Relaxed structures: Fm-3m TaN(100) on Fm-3m ZrN(100)

1 cell of TaN(100) on 1 of ZrN(100), with [01-1] along [011]; the film is strained by +4.4% and +4.4% in the plane and −1.6% along its normal. The learned potential PET-MAD placed the film on the substrate, for up to three pairs of terminations. DFT then relaxed up to 6 Å on each side of the interface, with the rest of the substrate held and the rest of the film rigid, and the same atoms of each slab alone.

The interface (12 N, 6 Ta and 6 Zr atoms), relaxed in r2SCAN+rVV10:
24
Lattice="3.2387 0 0 0 3.2387 0 0 0 38.4" pbc="T T F"
N 0.004 0.001 6.897
Zr 1.621 1.62 7.101
N 1.621 1.619 9.252
Zr 3.238 3.237 9.285
N 0 0 11.562
Zr 1.619 1.619 11.562
Zr 0 0 13.852
N 1.619 1.619 13.852
Zr 1.631 1.619 16.107
N 0.011 3.238 16.148
N 1.633 1.618 18.421
Zr 0.007 3.238 18.42
N 0.056 3.237 20.635
Ta 1.702 1.617 20.661
Ta 2.887 0.004 22.731
N 1.305 1.622 22.823
N 3.187 0.001 24.877
Ta 1.62 1.619 24.967
Ta 2.808 0.001 27.035
N 1.166 1.626 27.061
N 3.136 0.014 29.159
Ta 1.511 1.622 29.251
Ta 2.887 3.218 31.197
N 1.298 1.605 31.487

The slab of Fm-3m ZrN(100) alone (6 N and 6 Zr atoms), relaxed in r2SCAN+rVV10:
12
Lattice="3.2387 0 0 0 3.2387 0 0 0 25.6" pbc="T T F"
N 0.004 0.001 6.992
Zr 1.621 1.62 7.195
N 1.621 1.619 9.347
Zr 3.238 3.237 9.38
N 0 0 11.656
Zr 1.619 1.619 11.656
Zr 0 0 13.946
N 1.619 1.619 13.946
Zr 1.619 1.619 16.18
N 0 0 16.255
Zr 0 0 18.388
N 1.619 1.619 18.551

The strained slab of Fm-3m TaN(100) alone (6 N and 6 Ta atoms), relaxed in r2SCAN+rVV10:
12
Lattice="3.2387 0 0 0 3.2387 0 0 0 25.6" pbc="T T F"
N 0.083 3.231 7.28
Ta 1.764 1.61 7.574
Ta 3.01 0.001 9.51
N 1.376 1.621 9.633
N 0.037 3.234 11.682
Ta 1.702 1.615 11.786
N 1.267 1.622 13.876
Ta 2.91 3.235 13.85
N 3.238 0.009 15.974
Ta 1.613 1.618 16.066
Ta 2.988 3.214 18.012
N 1.399 1.601 18.301
